Relaxed structures from a DFT study of these cases:
- Pt (Fm-3m)
- pseudomorphic Pt on bare MgO(100)

They can include metastable forms and reference structures, such as a clean host or a free molecule. Learned potentials proposed many of the starting structures, and made any amorphous part.

Whole layers (Mg3O3Pt, net moment 1 μB), relaxed in r2SCAN+rVV10 with the first 2 atoms held:
7
Lattice="2.9664 0 0 0 2.9664 0 0 0 26.2" pbc="T T F"
O 0 0 2
Mg 1.483 1.483 2.04
Mg 0 0 4.105
O 1.483 1.483 4.13
O 0 0 6.174
Mg 1.483 1.483 6.294
Pt 0 0 8.443

Whole layers (Mg3O3Pt, net moment 0.7 μB), relaxed in r2SCAN+rVV10 with the first 2 atoms held:
7
Lattice="2.9664 0 0 0 2.9664 0 0 0 26.2" pbc="T T F"
O 0 0 2
Mg 1.483 1.483 2.04
Mg 0 0 4.121
O 1.483 1.483 4.123
O 0 0 6.217
Mg 1.483 1.483 6.246
Pt 1.483 1.483 9.074

Whole layers (Mg3O3Pt, net moment 0.7 μB), relaxed in r2SCAN+rVV10 with the first 2 atoms held:
7
Lattice="2.9664 0 0 0 2.9664 0 0 0 26.2" pbc="T T F"
O 0 0 2
Mg 1.483 1.483 2.04
Mg 0 0 4.114
O 1.483 1.483 4.128
O 0 0 6.211
Mg 1.483 1.483 6.261
Pt 1.483 0 8.725

Whole layers (Mg3O3Pt, net moment 0.9 μB), relaxed in PBEsol with the first 2 atoms held:
7
Lattice="2.9664 0 0 0 2.9664 0 0 0 26.2" pbc="T T F"
O 0 0 2
Mg 1.483 1.483 2.04
Mg 0 0 4.12
O 1.483 1.483 4.147
O 0 0 6.204
Mg 1.483 1.483 6.348
Pt 0 0 8.442

Whole layers (Mg3O3Pt, net moment 0.8 μB), relaxed in rev-vdW-DF2 with the first 2 atoms held:
7
Lattice="2.9664 0 0 0 2.9664 0 0 0 26.2" pbc="T T F"
O 0 0 2
Mg 1.483 1.483 2.04
Mg 0 0 4.138
O 1.483 1.483 4.163
O 0 0 6.241
Mg 1.483 1.483 6.374
Pt 0 0 8.547

Whole layers (Mg3O3Pt2, net moment 1.1 μB), relaxed in r2SCAN+rVV10 with the first 2 atoms held:
8
Lattice="2.9664 0 0 0 2.9664 0 0 0 26.2" pbc="T T F"
O 0 0 2
Mg 1.483 1.483 2.04
Mg 0 0 4.109
O 1.483 1.483 4.13
O 0 0 6.18
Mg 1.483 1.483 6.285
Pt 0 0 8.491
Pt 1.483 1.483 10.216

Whole layers (Mg3O3Pt2, net moment 1.1 μB), relaxed in r2SCAN+rVV10 with the first 2 atoms held:
8
Lattice="2.9664 0 0 0 2.9664 0 0 0 26.2" pbc="T T F"
O 0 0 2
Mg 1.483 1.483 2.04
Mg 0 0 4.116
O 1.483 1.483 4.125
O 0 0 6.216
Mg 1.483 1.483 6.24
Pt 1.483 0 8.879
Pt 0 1.483 10.519

Whole layers (Mg3O3Pt2, net moment 1.1 μB), relaxed in r2SCAN+rVV10 with the first 2 atoms held:
8
Lattice="2.9664 0 0 0 2.9664 0 0 0 26.2" pbc="T T F"
O 0 0 2
Mg 1.483 1.483 2.04
Mg 0 0 4.121
O 1.483 1.483 4.124
O 0 0 6.227
Mg 1.483 1.483 6.23
Pt 1.483 1.483 9.189
Pt 0 0 10.81

Whole layers (Mg3O3Pt2, net moment 0.8 μB), relaxed in PBEsol with the first 2 atoms held:
8
Lattice="2.9664 0 0 0 2.9664 0 0 0 26.2" pbc="T T F"
O 0 0 2
Mg 1.483 1.483 2.04
Mg 0 0 4.122
O 1.483 1.483 4.144
O 0 0 6.208
Mg 1.483 1.483 6.321
Pt 0 0 8.523
Pt 1.483 1.483 10.221

Whole layers (Mg3O3Pt2, net moment 0.7 μB), relaxed in rev-vdW-DF2 with the first 2 atoms held:
8
Lattice="2.9664 0 0 0 2.9664 0 0 0 26.2" pbc="T T F"
O 0 0 2
Mg 1.483 1.483 2.04
Mg 0 0 4.14
O 1.483 1.483 4.159
O 0 0 6.241
Mg 1.483 1.483 6.347
Pt 0 0 8.618
Pt 1.483 1.483 10.372

Whole layers (Mg3O3Pt3, net moment 1.6 μB), relaxed in r2SCAN+rVV10 with the first 2 atoms held:
9
Lattice="2.9664 0 0 0 2.9664 0 0 0 26.2" pbc="T T F"
O 0 0 2
Mg 1.483 1.483 2.04
Mg 0 0 4.11
O 1.483 1.483 4.131
O 0 0 6.184
Mg 1.483 1.483 6.281
Pt 0 0 8.521
Pt 1.483 1.483 10.341
Pt 0 0 12.012

Whole layers (Mg3O3Pt3, net moment 1.3 μB), relaxed in r2SCAN+rVV10 with the first 2 atoms held:
9
Lattice="2.9664 0 0 0 2.9664 0 0 0 26.2" pbc="T T F"
O 0 0 2
Mg 1.483 1.483 2.04
Mg 0 0 4.116
O 1.483 1.483 4.125
O 0 0 6.218
Mg 1.483 1.483 6.239
Pt 1.483 0 8.865
Pt 0 1.483 10.584
Pt 1.483 0 12.253

Whole layers (Mg3O3Pt3, net moment 1.1 μB), relaxed in r2SCAN+rVV10 with the first 2 atoms held:
9
Lattice="2.9664 0 0 0 2.9664 0 0 0 26.2" pbc="T T F"
O 0 0 2
Mg 1.483 1.483 2.04
Mg 0 0 4.119
O 1.483 1.483 4.123
O 0 0 6.227
Mg 1.483 1.483 6.226
Pt 1.483 1.483 9.156
Pt 0 0 10.845
Pt 1.483 1.483 12.518

Whole layers (Mg3O3Pt3, net moment 0.1 μB), relaxed in PBEsol with the first 2 atoms held:
9
Lattice="2.9664 0 0 0 2.9664 0 0 0 26.2" pbc="T T F"
O 0 0 2
Mg 1.483 1.483 2.04
Mg 0 0 4.123
O 1.483 1.483 4.145
O 0 0 6.212
Mg 1.483 1.483 6.319
Pt 0 0 8.552
Pt 1.483 1.483 10.353
Pt 0 0 11.991

Whole layers (Mg3O3Pt3, net moment 0.5 μB), relaxed in rev-vdW-DF2 with the first 2 atoms held:
9
Lattice="2.9664 0 0 0 2.9664 0 0 0 26.2" pbc="T T F"
O 0 0 2
Mg 1.483 1.483 2.04
Mg 0 0 4.141
O 1.483 1.483 4.161
O 0 0 6.247
Mg 1.483 1.483 6.346
Pt 0 0 8.658
Pt 1.483 1.483 10.498
Pt 0 0 12.199
